Relaxed structures: P21 Te2O5(001) on P3221 SiO2(10-10)

1 cell of Te2O5(001) on 1 of SiO2(10-10), with [010] along [1-210]; the film is strained by +4.1% and +0.2% in the plane and −0.6% along its normal. The learned potential PET-MAD placed the film on the substrate, for up to three pairs of terminations. DFT then relaxed up to 6 Å on each side of the interface, with the rest of the substrate held and the rest of the film rigid, and the same atoms of each slab alone.

The interface (60 O, 15 Si and 12 Te atoms), relaxed in r2SCAN+rVV10:
87
Lattice="4.874 0 0 0 5.3827 0 0 0 60.48" pbc="T T F"
O 4.473 4.505 7.866
Si 4.843 3.753 9.117
O 4.135 2.419 9.659
O 1.075 4.196 10.213
O 2.128 1.178 10.803
Si 3.595 1.794 11.049
Si 1.16 5.38 11.325
O 4.555 0.599 11.555
O 3.562 2.972 12.151
O 1.696 4.76 12.708
Si 2.619 3.579 13.311
O 1.676 2.396 13.876
O 3.544 4.193 14.476
O 4.529 1.19 15.044
Si 1.132 1.794 15.27
Si 3.569 0 15.57
O 2.092 0.604 15.796
O 1.107 2.984 16.365
O 4.112 4.779 16.962
Si 0.173 3.588 17.531
O 4.112 2.398 18.099
O 1.107 4.193 18.697
O 2.092 1.19 19.265
Si 3.569 1.794 19.491
Si 1.132 0 19.791
O 4.529 0.604 20.017
O 3.544 2.984 20.585
O 1.675 4.779 21.183
Si 2.61 3.588 21.752
O 1.675 2.398 22.32
O 3.544 4.193 22.918
O 4.529 1.19 23.486
Si 1.132 1.794 23.712
Si 3.573 5.379 24.014
O 2.095 0.603 24.233
O 1.11 2.972 24.816
O 4.125 4.779 25.402
Si 0.301 3.706 26.001
O 4.356 2.603 26.851
O 1.381 4.496 26.902
O 2.405 1.304 28.058
Si 1.434 0.027 28.23
Si 3.902 1.905 28.234
O 4.817 0.584 28.526
O 1.875 4.411 29.434
O 4.061 2.909 29.472
Te 3.381 4.364 30.622
O 2.057 0.203 31.735
O 2.78 2.948 31.789
O 0.014 4.098 32.736
O 4.735 1.399 32.779
Te 1.22 0.15 33.379
Te 3.632 2.809 33.536
O 2.3 1.568 34.157
O 2.434 4.224 34.2
O 0.285 0.058 35.044
O 4.465 2.781 35.219
Te 0.573 4.132 36.416
O 3.82 4.553 37.193
O 1.382 0.483 37.343
Te 3.013 0.907 38.112
O 2.045 2.245 39.318
O 2.733 4.922 39.454
O 4.773 0.885 40.32
O 4.845 3.574 40.367
Te 1.196 2.218 40.971
Te 3.638 4.891 41.132
O 2.408 3.537 41.728
O 2.328 0.834 41.784
O 0.293 2.188 42.652
O 4.49 4.86 42.787
Te 0.573 0.822 43.996
O 3.82 1.243 44.772
O 1.382 2.557 44.923
Te 3.013 2.98 45.691
O 2.045 4.318 46.897
O 2.734 1.66 47.068
O 4.862 0.269 47.973
O 4.839 2.964 47.955
Te 1.248 4.311 48.614
Te 3.671 1.605 48.742
O 2.43 0.277 49.372
O 2.418 2.956 49.427
O 0.365 4.319 50.326
O 4.493 1.562 50.458
Te 0.431 2.892 51.662
O 3.883 3.465 52.586

The strained slab of P21 Te2O5(001) alone (30 O and 12 Te atoms), relaxed in r2SCAN+rVV10:
42
Lattice="4.874 0 0 0 5.3827 0 0 0 38.4" pbc="T T F"
O 1.373 3.692 7.752
Te 2.829 4.228 8.622
O 2.072 0.164 9.853
O 2.81 2.802 9.947
O 4.861 1.448 10.919
O 4.859 4.149 10.867
Te 1.223 0.122 11.543
Te 3.677 2.797 11.657
O 2.418 1.457 12.29
O 2.397 4.146 12.317
O 0.302 0.055 13.214
O 4.48 2.782 13.358
Te 0.568 4.114 14.578
O 3.815 4.535 15.354
O 1.377 0.466 15.505
Te 3.008 0.889 16.273
O 2.04 2.227 17.479
O 2.728 4.904 17.615
O 4.768 0.868 18.481
O 4.84 3.556 18.529
Te 1.191 2.2 19.133
Te 3.633 4.873 19.294
O 2.323 0.816 19.945
O 2.403 3.519 19.89
O 0.288 2.17 20.813
O 4.484 4.843 20.949
Te 0.568 0.805 22.157
O 3.815 1.226 22.933
O 1.377 2.539 23.084
Te 3.008 2.962 23.852
O 2.04 4.301 25.058
O 2.729 1.642 25.23
O 4.857 0.251 26.135
O 4.834 2.946 26.116
Te 1.243 4.293 26.776
Te 3.666 1.587 26.904
O 2.425 0.259 27.533
O 2.413 2.938 27.588
O 0.36 4.301 28.487
O 4.488 1.545 28.619
Te 0.426 2.874 29.823
O 3.878 3.448 30.747

The interface (60 O, 15 Si and 12 Te atoms), relaxed in r2SCAN+rVV10:
87
Lattice="4.874 0 0 0 5.3827 0 0 0 57.6" pbc="T T F"
O 0.984 3.945 6.846
O 2.753 0.761 7.085
Si 1.468 5.165 7.636
O 0.406 1.032 7.942
Si 3.839 1.584 7.854
O 3.558 2.802 8.798
O 1.97 4.863 9.2
Si 2.636 3.586 9.895
O 1.626 2.469 10.47
O 3.572 4.16 11.082
O 4.532 1.18 11.605
Si 1.129 1.802 11.85
Si 3.569 0 12.151
O 2.092 0.604 12.376
O 1.107 2.984 12.945
O 4.112 4.779 13.543
Si 0.173 3.588 14.111
O 4.112 2.398 14.679
O 1.107 4.193 15.277
O 2.092 1.19 15.846
Si 3.569 1.794 16.072
Si 1.132 0 16.372
O 4.529 0.604 16.597
O 3.544 2.984 17.166
O 1.675 4.779 17.764
Si 2.61 3.588 18.332
O 1.675 2.398 18.9
O 3.544 4.193 19.498
O 4.529 1.19 20.067
Si 1.132 1.794 20.293
Si 3.569 0 20.593
O 2.092 0.604 20.818
O 1.107 2.984 21.387
O 4.146 4.804 21.982
Si 0.173 3.588 22.555
O 4.064 2.465 23.146
O 1.099 4.112 23.762
O 2.093 1.124 24.004
Si 3.502 1.75 24.471
Si 1.164 0.023 24.722
O 4.559 0.622 24.965
O 3.224 2.733 25.714
O 1.885 4.997 26.106
Si 2.71 3.777 26.822
O 4.043 4.388 27.504
O 1.668 3.207 27.924
Te 0.513 4.607 28.814
O 3.896 0.388 29.844
O 4.724 3.162 29.911
O 1.757 1.611 30.928
O 1.883 4.322 30.872
Te 3.114 0.36 31.51
Te 0.648 3.01 31.674
O 4.199 1.766 32.292
O 4.313 4.419 32.328
O 2.18 0.266 33.178
O 1.484 2.995 33.354
Te 2.468 4.346 34.552
O 0.84 4.766 35.328
O 3.276 0.697 35.479
Te 0.033 1.121 36.248
O 3.939 2.459 37.453
O 4.627 5.136 37.589
O 1.794 1.099 38.455
O 1.866 3.787 38.503
Te 3.09 2.432 39.107
Te 0.658 5.105 39.268
O 4.223 1.047 39.92
O 4.303 3.751 39.864
O 2.188 2.402 40.788
O 1.51 5.074 40.923
Te 2.468 1.036 42.131
O 0.84 1.457 42.908
O 3.276 2.77 43.058
Te 0.033 3.194 43.827
O 3.939 4.532 45.032
O 4.628 1.873 45.204
O 1.882 0.482 46.109
O 1.86 3.177 46.09
Te 3.142 4.524 46.75
Te 0.691 1.818 46.878
O 4.324 0.491 47.508
O 4.313 3.169 47.563
O 2.26 4.532 48.461
O 1.513 1.776 48.594
Te 2.326 3.106 49.798
O 0.903 3.679 50.722
